Relaxed structures from a DFT study of the gas-phase reaction Hf(CH3O)3Cp + cyclo[CH2SiH2CH2SiH2] → Hf(CH2SiH2CH2SiH2OCH3)(CH3O)2Cp; second reactant: a molecular model of a carbosilane ring of two Si, surface modeled: a low-k organosilicate

They can include metastable forms and fragments. Learned potentials proposed many of the starting structures.

A free molecule (10 C, 22 H, 1 Hf, 3 O and 2 Si atoms, singlet), relaxed in ωB97X-D3(BJ):
38
pbc="F F F"
Hf 0.017 -0.65 -0.211
C -1.328 0.013 1.457
H -2.284 0.347 1.02
H -1.561 -0.722 2.242
Si -0.485 1.47 2.242
H 0.856 1.033 2.744
H -1.213 1.959 3.453
C -0.227 2.938 1.094
H 0.731 3.401 1.385
H -1.01 3.687 1.286
Si -0.189 2.571 -0.74
H 0.941 3.111 -1.545
H -1.296 3.455 -1.268
O -0.976 1.101 -1.202
C -2.32 1.128 -1.688
H -2.998 1.541 -0.924
H -2.378 1.754 -2.589
H -2.602 0.096 -1.926
C -1.468 -2.738 -2.198
H -0.88 -2.914 -3.117
H -1.346 -3.621 -1.542
H -2.534 -2.686 -2.489
O -1.076 -1.56 -1.568
C 2.494 1.496 -0.032
H 3.251 0.765 -0.355
H 2.701 2.452 -0.542
H 2.593 1.651 1.056
O 1.198 1.059 -0.365
C 2.22 -1.851 -0.106
H 3.014 -1.522 -0.778
C 1.255 -2.845 -0.391
H 1.163 -3.394 -1.328
C 0.399 -2.96 0.73
H -0.466 -3.618 0.814
C 0.858 -2.058 1.724
H 0.421 -1.91 2.71
C 1.979 -1.372 1.211
H 2.547 -0.606 1.735
